Relaxed surfaces of TiCl2 (P63/mmc)

Miller indices refer to the conventional cell with roughly a = 3.3 Å, c = 12.4 Å. A slab's termination, or an adsorbate's site, needn't be the most stable one. Unless it was free, the lattice is the bulk crystal's, which may come from another functional.

A (0001) slab (16 Cl and 8 Ti atoms), relaxed in r2SCAN+rVV10:
24
Lattice="5.6652 0 0 0 6.5337 0 0 0 24.1291" pbc="T T F"
Cl 0.945 1.638 7.35
Cl 0.945 4.905 7.35
Cl 3.778 3.262 7.35
Cl 3.778 6.529 7.35
Ti 1.89 0.007 8.932
Ti 4.723 1.626 8.932
Ti 1.89 3.274 8.932
Ti 4.723 4.893 8.932
Cl 0.945 1.638 10.513
Cl 3.778 3.262 10.513
Cl 0.945 4.905 10.513
Cl 3.778 6.529 10.513
Cl 1.888 0.005 13.616
Cl 4.72 1.628 13.616
Cl 1.888 3.272 13.616
Cl 4.72 4.895 13.616
Ti 0.943 1.641 15.197
Ti 3.775 3.259 15.197
Ti 0.943 4.908 15.197
Ti 3.775 6.526 15.197
Cl 1.888 0.005 16.779
Cl 4.72 1.628 16.779
Cl 1.888 3.272 16.779
Cl 4.72 4.895 16.779
